Relaxed structures: amorphous Hf17Te83 oxide

A learned potential made each cell by melting and quenching, and DFT then relaxed it at 0 K.

A cell of the glass, with its volume free (Hf6O68Te28), relaxed in r2SCAN+rVV10:
102
Lattice="11.5898 0 0 0 11.5898 0 0 0 11.5898" pbc="T T T"
Te 1.781 4.165 0.114
O 8.452 6.266 0.303
O 9.048 9.046 0.37
O 3.958 1.226 0.626
O 11.347 10.743 0.589
O 6.54 2.269 0.727
Te 7.355 4.048 0.677
O 3.934 9.9 0.707
Te 1.771 10.508 0.694
O 9.703 1.836 1.058
O 1.419 2.45 1.079
Te 5.918 0.544 1.244
Te 5.021 8.564 1.437
Hf 1.424 7.292 1.489
O 11.074 7.345 1.608
O 1.436 5.156 1.687
O 3.667 7.27 1.672
O 3.687 3.537 1.843
Hf 9.162 7.626 1.86
Te 2.895 1.753 2.129
O 1.603 9.299 2.146
O 1.918 0.16 2.325
O 8.128 3.951 2.341
O 7.696 0.195 2.367
O 5.55 5.163 2.407
O 7.173 7.237 2.593
Te 9.514 0.765 2.661
Te 3.853 4.961 3.132
O 9.37 6.031 3.247
O 4.367 1.245 3.251
O 9.167 9.024 3.327
Te 10.175 4.322 3.387
O 1.765 7.312 3.671
Te 7.09 5.845 3.818
O 2.224 2.372 3.876
Te 2.774 8.844 4.228
Te 10.631 9.725 4.298
O 0.162 5.078 4.415
O 4.471 3.789 4.583
O 5.271 6.598 4.593
Te 6.475 10.547 4.727
O 9.283 3.902 4.932
Te 3.726 2.095 5.151
O 7.903 7.066 5.185
O 1.542 9.813 5.174
O 6.683 0.711 5.273
O 9.682 11.037 5.32
Te 0.705 6.317 5.747
O 4.798 10.302 5.714
O 10.394 8.631 5.848
O 3.311 7.888 5.886
O 7.448 9.658 5.999
Te 8.53 1.541 6.194
O 2.179 5.266 6.247
O 2.319 2.706 6.411
Te 0.16 2.58 6.464
Te 4.776 6.527 6.455
O 0.625 0.712 6.564
Te 8.411 6.086 6.721
O 6.543 5.582 6.945
O 7.312 2.797 6.965
O 11.06 5.642 7.067
O 4.623 3.346 7.162
O 5.639 8.064 7.161
Hf 9.11 9.702 7.165
O 10.037 2.227 7.363
O 8.29 0.178 7.511
Te 4.491 9.639 7.514
O 3.484 0.159 7.576
Te 1.074 10.797 7.649
O 8.574 7.689 7.692
Hf 2.751 4.081 7.955
O 0.625 3.418 8.108
O 10.88 10.421 8.08
Te 6.069 3.246 8.368
O 5.833 10.409 8.504
O 5.576 1.459 8.909
O 1.659 5.618 8.865
O 4.306 4.886 9.129
Hf 11.19 5.162 9.069
O 9.148 5.509 9.239
O 8.501 9.802 9.154
O 1.48 0.052 9.313
O 2.901 2.49 9.281
Te 3.542 0.756 9.37
Hf 7.364 11.467 9.428
O 3.885 7.502 9.517
O 6.57 6.059 9.73
Te 1.663 7.499 9.701
O 8.032 1.806 9.785
O 11.354 7.026 9.797
Te 8.246 6.95 10.124
Te 4.771 6.19 10.528
Te 9.682 1.966 10.718
Te 10.236 9.912 10.795
O 9.208 11.535 10.774
O 0.091 4.201 10.859
O 8.909 3.696 11.231
O 2.061 6.394 11.223
O 6.368 11.371 11.19
O 1.363 8.665 11.363
O 5.783 7.845 11.462

A cell of the glass, with its volume free (Hf6O68Te28), relaxed in r2SCAN+rVV10:
102
Lattice="11.7052 0 0 0 11.7052 0 0 0 11.7052" pbc="T T T"
Te 3.059 1.858 0.219
Hf 7.083 11.129 0.241
O 4.325 5.679 0.45
Te 9.496 5.959 0.391
Te 3.775 10.564 0.409
O 1.492 5.101 0.493
Hf 0.234 3.377 0.626
Te 0.713 6.846 0.827
Te 10.749 11.679 0.799
O 6.637 7.409 1.19
O 5.64 9.995 1.352
O 11.014 5.271 1.484
O 9.711 7.487 1.504
O 3.713 0.298 1.6
Te 5.475 4.687 1.628
O 8.556 4.678 1.645
O 7.17 0.833 1.737
O 1.815 2.259 1.688
O 4.372 3.205 2.026
O 10.545 2.702 2.079
O 8.042 9.78 2.146
Te 6.582 8.646 2.646
O 2.538 9.329 2.561
O 11.466 9.59 2.614
Te 3.457 7.546 2.673
O 1.86 6.594 2.758
O 4.458 5.727 3.025
Hf 9.667 8.693 3.114
Te 9.588 3.9 3.158
O 7.895 2.921 3.345
Te 2.759 3.372 3.417
Te 7.755 1.003 3.494
O 7.994 7.592 3.645
Te 1.203 10.374 3.582
O 3.106 1.666 4.124
O 6.095 1.05 4.29
O 0.887 3.469 4.465
O 3.721 7.589 4.552
O 10.688 7.718 4.583
O 9.113 10.089 4.607
O 4.244 3.808 4.737
O 6.459 5.697 4.728
O 10.014 2.484 4.781
O 11.417 11.318 4.772
O 1.309 9.129 4.999
Hf 4.488 5.828 5.25
Te 0.574 7.132 5.432
Hf 4.646 1.876 5.507
Te 0.011 2.175 5.544
Te 8.04 6.217 5.541
Te 10.365 10.324 5.99
O 6.057 3.059 6.44
O 2.777 5.283 6.355
O 7.908 7.882 6.387
O 11.07 6.077 6.574
O 4.72 0.183 6.672
O 9.753 0.305 6.811
O 3.202 2.402 6.923
O 5.175 6.707 6.89
O 11.484 3.27 7.048
O 7.484 5.342 7.239
O 0.707 8.057 7.153
Te 6.591 9.146 7.235
Te 7.717 3.054 7.282
O 1.142 10.946 7.318
O 8.298 10.042 7.435
O 7.357 1.16 7.618
Te 2.217 9.472 7.627
Te 2.711 4.015 7.744
O 4.447 4.385 8.419
Hf 5.861 5.867 8.536
Te 11.132 6.566 8.48
Te 8.739 11.691 8.486
Te 4.83 0.205 8.568
O 6.2 10.613 8.647
O 10.075 4.902 8.676
O 6.561 7.999 8.723
O 3.469 10.634 8.795
O 1.028 5.756 8.903
O 10.529 10.575 8.918
O 9.451 2.223 8.951
O 6.968 3.6 9.047
Te 11.016 3.29 9.143
O 1.312 9.358 9.366
O 4.267 6.778 9.623
Te 0.49 11.118 9.576
O 6.847 6.324 10.439
O 7.057 1.149 10.608
Te 3.063 5.721 10.641
Te 7.503 2.935 10.842
O 1.715 2.847 10.92
Te 6.167 8.017 10.935
O 10.553 3.889 10.975
O 11.133 6.676 11.036
O 7.534 9.314 11.026
O 5.165 11.288 11.014
O 2.464 0.159 11.156
O 2.306 7.319 11.361
O 0.003 10.438 11.394
O 11.325 1.436 11.533
O 5.87 3.511 11.54
O 9.119 11.443 11.667

A cell of the glass, with its volume free (Hf5O66Te28), relaxed in r2SCAN+rVV10:
99
Lattice="11.5718 0 0 0 11.5718 0 0 0 11.5718" pbc="T T T"
Te 4.44 6.612 0.118
O 8.774 5.331 0.225
O 2.612 5.883 0.175
O 9.915 0.054 0.384
O 8.578 8.653 0.372
Te 0.192 7.66 0.614
O 2.139 11.338 0.561
O 6.069 4.646 0.901
Te 8.046 6.991 1.043
O 11.295 9.44 0.951
O 4.961 2.147 1.368
O 10.334 2.591 1.449
Hf 10.377 4.558 1.403
O 3.47 9.082 1.451
O 2.184 2.265 1.62
O 10.335 6.837 1.585
O 6.15 11.417 1.617
Te 11.03 0.83 1.664
Te 6.108 3.396 2.284
Te 4.559 0.494 2.48
Te 7.795 10.771 2.496
O 0.459 5.01 2.6
O 1.364 7.8 2.773
O 6.647 9.083 2.764
O 8.984 4.741 2.91
O 9.989 0.309 3.14
O 4.736 4.431 3.097
Te 2.518 9.23 3.094
O 7.522 1.023 3.324
O 5.968 6.861 3.796
O 4.839 1.638 3.949
Te 0.178 6.165 4.019
O 3.861 8.243 4.036
O 4.997 10.758 4.076
Te 5.726 8.837 4.424
O 8.147 10.445 4.433
O 0.677 10.958 4.62
Te 1.38 1.147 4.652
Te 8.713 4.857 4.791
Te 5.11 5.467 4.78
O 6.704 4.434 4.879
Te 8.51 0.853 4.963
O 11.005 4.652 4.996
O 1.801 6.117 5.035
O 8.802 3.008 5.091
Te 10.785 9.514 5.237
O 0.98 8.586 5.579
O 0.114 2.015 5.692
Hf 4.857 0.651 5.843
O 2.705 0.755 5.905
O 6.899 0.777 6.005
O 9.97 7.97 6.336
O 4.631 2.711 6.385
O 5.807 6.619 6.414
O 4.489 10.23 6.441
O 10.409 10.649 6.622
Hf 11.471 3.738 6.826
Te 1.612 7.176 6.776
O 1.965 3.664 6.879
O 9.481 4.741 7.081
O 0.33 5.89 7.254
O 9.912 2.314 7.654
O 4.013 5.088 7.744
Te 3.533 3.176 7.808
Te 8.29 3.421 7.782
O 4.774 0.534 8.108
O 0.466 8.285 8.131
Te 0.792 10.93 8.099
Te 10.223 7.531 8.214
Te 5.368 6.402 8.265
O 6.56 9.95 8.311
O 0.67 1.286 8.375
Te 4.59 10.253 8.362
Te 8.152 10.962 8.398
O 6.908 5.392 8.603
O 7.524 1.253 8.869
O 9.267 9.048 8.87
O 0.067 3.716 8.993
O 2.371 10.73 9.13
Te 10.919 2.052 9.586
O 8.662 3.829 9.563
O 11.205 10.783 9.562
O 5.768 3.091 9.681
Te 1.552 5.114 10.294
O 4.914 5.452 10.257
O 8.238 10.861 10.256
O 2.506 3.545 10.394
Te 6.393 1.499 10.463
O 10.821 7.883 10.517
O 3.961 7.964 10.491
Hf 7.007 4.601 10.624
O 4.405 10.665 10.741
Hf 9.9 9.815 10.902
O 0.601 1.743 11.065
O 6.817 6.778 11.171
Te 2.824 9.793 11.161
O 0.094 4.896 11.438
Te 2.498 1.683 11.509
O 7.455 2.591 11.555

A cell of the glass, with its volume free (Hf6O68Te28), relaxed in r2SCAN+rVV10:
102
Lattice="11.5987 0 0 0 11.5987 0 0 0 11.5987" pbc="T T T"
O 5.182 0.893 0.013
O 8.069 3.014 0.257
O 6.328 6.015 0.482
O 9.7 0.432 0.568
O 1.224 3.637 0.603
Te 3.046 3.527 0.78
O 3.432 5.398 0.774
Te 7.904 11.108 0.938
O 9.306 9.588 0.975
O 3.993 10.42 1.162
Te 8.57 7.813 1.359
O 6.678 9.546 1.479
O 0.586 9.814 1.628
O 0.505 1.051 1.664
O 10.396 7.27 1.813
Te 4.87 8.855 1.851
O 2.72 8.007 2.016
Te 6.258 4.96 2.111
Te 10.927 5.421 2.078
Hf 10.757 11.166 2.188
O 1.049 5.955 2.462
O 9.712 2.968 2.705
O 3.129 3.824 2.705
O 7.883 5.722 2.715
O 8.667 11.213 2.813
Hf 3.059 5.967 2.864
O 5.09 6.234 2.853
Te 1.209 8.72 3.004
Te 0.435 2.27 3.114
Te 5.978 0.576 3.235
O 7.128 2.179 3.165
O 4.473 1.606 3.421
O 8.491 8.105 3.543
O 4.793 10.09 3.675
O 10.654 9.747 3.794
O 2.087 10.274 3.803
O 10.986 0.83 3.862
O 10.482 5.533 3.879
O 1.911 1.804 4.174
Te 8.757 2.375 4.197
O 5.457 4.098 4.425
O 3.008 7.403 4.434
Hf 3.552 2.909 4.712
Hf 8.714 6.29 4.698
Te 9.02 9.678 4.719
O 2.938 5.009 4.774
O 8.201 4.099 4.864
O 6.485 0.137 4.966
Te 3.529 10.012 5.115
O 10.865 3.052 5.448
O 6.982 6.157 5.675
O 3.804 0.141 5.768
O 9.332 8.071 5.835
Te 6.332 4.372 6.055
Te 3.254 6.438 6.118
Te 0.176 0.195 6.219
Te 11.538 4.613 6.166
O 4.753 7.773 6.187
O 10.135 10.895 6.198
O 4.79 2.412 6.284
O 9.999 5.734 6.35
O 2.278 3.074 6.49
O 1.306 10.213 6.489
O 7.373 1.816 6.621
O 0.4 7.722 6.707
Hf 5.65 0.658 6.798
O 4.587 5.177 6.868
O 5.519 10.158 7.33
Te 5.887 8.341 7.64
Hf 10.132 7.558 7.728
Te 8.787 2.029 7.905
Te 1.336 8.879 7.918
O 11.261 3.941 7.98
O 11.509 0.573 8.062
Te 3.225 3.317 8.085
O 8.179 0.17 8.276
O 8.73 9.029 8.386
O 8.842 6.222 8.535
O 2.242 4.877 8.564
O 11.264 9.138 8.701
O 5.311 1.162 8.784
O 7.57 3.145 8.836
O 4.516 7.949 8.898
O 11.546 6.522 9.03
O 1.943 2.173 9.147
O 2.037 10.733 9.063
Te 9.192 10.541 9.38
Te 0.328 4.808 9.583
Te 1.092 0.581 9.779
O 9.651 1.684 9.832
O 6.694 6.968 9.765
Te 6.327 2.064 10.203
Te 8.229 5.623 10.173
O 5.263 3.541 10.43
O 10.065 4.453 10.407
Te 4.995 6.648 10.55
O 7.72 10.416 10.576
Te 4.118 11.113 10.95
O 2.566 0.534 11.205
O 9.136 6.985 11.164
Te 9.806 2.536 11.527
O 4.741 8.258 11.503

A cell of the glass, with its volume free (Hf6O68Te28), relaxed in r2SCAN+rVV10:
102
Lattice="11.6872 0 0 0 11.6872 0 0 0 11.6872" pbc="T T T"
O 1.133 4.999 0.048
O 1.97 1.316 0.298
Hf 6.701 8.313 0.271
O 11.169 2.446 0.369
O 4.789 7.669 0.368
Te 5.641 3.618 0.542
Te 3.105 6.924 0.543
O 11.661 7.147 0.462
Te 9.284 2.8 0.591
O 10.136 4.782 0.593
Te 9.98 8.134 0.694
Te 7.555 11.59 0.677
O 4.019 2.7 0.921
O 7.17 6.409 1.022
O 6.789 2.264 1.073
O 1.943 9.665 1.345
O 5.958 9.928 1.296
Te 11.486 5.569 1.589
O 10.772 9.581 1.617
O 4.465 0.148 1.69
O 0.058 0.443 2.168
O 8.017 8.474 2.174
Te 3.155 1.635 2.289
O 10.026 6.768 2.341
O 3.822 5.974 2.607
Te 4.531 10.153 2.61
O 2.303 3.585 2.69
Te 0.743 9.758 2.722
Te 7.756 6.736 2.866
O 9.062 1.018 3.16
O 0.798 7.885 3.217
O 4.642 2.183 3.543
O 11.083 2.984 3.465
O 5.964 7.508 3.457
Te 10.829 1.149 3.721
O 2.894 11.211 3.665
Te 6.424 1.45 3.76
O 5.635 10.718 4.065
O 7.003 3.277 4.18
Te 4.658 6.253 4.216
Te 1.529 3.756 4.39
Te 8.468 9.72 4.689
O 1.789 1.937 4.8
O 3.483 7.585 4.91
O 8.557 7.839 4.904
O 8.477 5.269 5.089
Te 1.013 7.065 5.097
O 3.14 4.485 5.316
O 10.2 10.056 5.359
Te 2.581 0.065 5.462
Te 8.427 3.455 5.512
O 6.676 0.984 5.567
O 1.335 8.857 5.733
O 4.185 0.855 5.979
O 11.022 7.351 6.033
O 3.615 10.152 6.083
O 7.502 10.108 6.238
Hf 5.581 10.946 6.285
O 10.329 4.611 6.55
Hf 9.163 6.517 6.622
O 1.94 6.614 6.851
O 1.254 3.907 6.952
Hf 3.106 8.405 6.997
Hf 11.24 9.427 6.995
O 7.429 3.839 7.056
O 7.175 6.836 7.064
O 5.283 8.843 7.092
O 0.472 11.232 7.068
Hf 3.046 4.91 7.326
O 11.111 2.039 7.382
O 4.275 6.62 7.525
O 9.582 8.317 7.78
Te 11.336 3.835 7.94
O 4.746 3.876 7.889
Te 5.886 7.449 8.238
Te 1.024 0.895 8.268
O 1.107 8.645 8.265
O 5.605 11.427 8.28
O 10.349 10.595 8.518
O 9.324 5.749 8.597
Te 6.303 3.269 8.691
O 3.411 9.395 8.913
O 2.243 4.701 9.204
Te 9.084 9.463 9.287
O 6.773 5.028 9.44
O 1.545 11.231 9.573
O 0.172 1.671 9.819
Te 1.78 9.218 9.937
Te 5.048 10.933 9.991
Te 8.473 5.639 10.247
O 7.733 7.484 10.235
O 5.963 9.33 10.168
O 5.235 3.092 10.448
O 2.622 7.417 10.432
O 10.466 8.804 10.439
O 8.664 3.382 10.58
O 6.559 0.251 10.756
Te 2.407 3.931 10.895
O 3.762 5.218 11.491
O 9.065 0.886 11.635
Te 0.254 0.722 11.653
O 8.226 9.936 11.671

A cell of the glass, with its volume free (Hf5O66Te28), relaxed in r2SCAN+rVV10:
99
Lattice="11.5787 0 0 0 11.5787 0 0 0 11.5787" pbc="T T T"
O 3.579 6.26 0.029
Hf 10.667 5.192 0.073
O 0.959 5.813 0.134
Te 8.106 8.162 0.132
O 9.488 6.853 0.286
O 2.131 1.826 0.414
O 6.254 0.119 0.633
Hf 10.098 1.919 0.696
O 9.155 3.886 0.708
Te 2.456 4.833 0.672
O 8.887 0.384 0.778
Te 7.439 5.03 0.887
O 6.826 7.148 1.039
O 1.366 8.245 1.136
O 3.979 8.662 1.335
Te 4.672 11.067 1.426
O 6.106 4.004 1.635
O 8.775 9.081 1.747
O 4.152 1.286 1.913
O 2.303 11.047 1.872
O 11.535 1.024 2.057
Te 1.97 1.297 2.196
O 11.008 4.927 2.351
O 2.208 5.712 2.522
O 8.242 5.527 2.586
O 11.355 9.726 2.693
O 9.451 2.159 2.764
Te 1.627 9.032 2.887
Te 10.053 8.258 3.004
Te 5.666 2.576 3.343
Te 10.066 0.519 3.501
O 4.243 3.733 3.564
Te 9.57 4.506 3.603
O 0.601 7.654 3.809
Te 4.184 6.025 3.884
Hf 0.818 5.635 4.038
O 6.857 7.672 4.129
Te 7.029 9.553 4.161
O 5.026 9.917 4.164
O 3.39 7.772 4.362
O 9.23 9.149 4.404
O 0.41 3.632 4.504
O 10.257 5.985 4.533
O 6.828 3.64 4.572
O 11.336 0.93 4.826
O 8.477 0.729 4.94
O 5.047 1.427 4.851
O 2.734 5.319 4.947
O 2.338 1.74 5.062
O 2.369 10.127 5.231
O 5.244 5.997 5.493
Te 3.999 9.28 5.682
Te 0.704 2.417 5.913
O 6.912 9.386 6.033
Hf 6.94 7.12 6.131
O 0.788 6.056 6.157
Te 3.768 1.306 6.36
Te 6.174 3.835 6.398
O 4.486 11.128 6.602
Te 8.166 0.535 6.771
O 7.393 5.218 6.781
O 9.413 10.503 6.927
O 2.114 3.633 6.987
O 8.735 7.615 6.988
O 7.278 2.466 7.056
O 10.422 4.333 7.122
Te 2.367 5.482 7.083
Te 1.156 10.365 7.111
O 2.045 0.492 7.287
O 9.667 1.504 7.458
O 5.816 7.613 7.745
O 2.405 9.207 7.801
Te 10.888 5.977 7.914
Te 8.688 9.163 8.107
O 1.101 5.704 8.591
Te 9.511 3.073 8.68
O 5.125 3.926 8.766
O 11.364 2.76 8.891
O 10.333 8.794 8.961
O 0.529 10.928 8.97
O 4.318 1.191 9.193
Te 4.584 10.829 9.386
Te 5.643 6.871 9.456
O 6.431 10.936 9.566
O 10.283 5.224 9.676
O 9.131 10.961 9.77
O 7.451 7.072 9.902
Te 1.191 2.291 10.234
Te 4.898 2.793 10.19
O 4.887 8.43 10.217
O 9.172 2.005 10.346
O 6.676 2.254 10.332
O 2.328 3.911 10.341
Te 10.903 10.499 10.342
Hf 7.687 0.54 10.799
O 11.35 0.695 11.021
O 3.867 10.898 11.19
O 11.565 3.25 11.479
Te 2.954 8.157 11.498
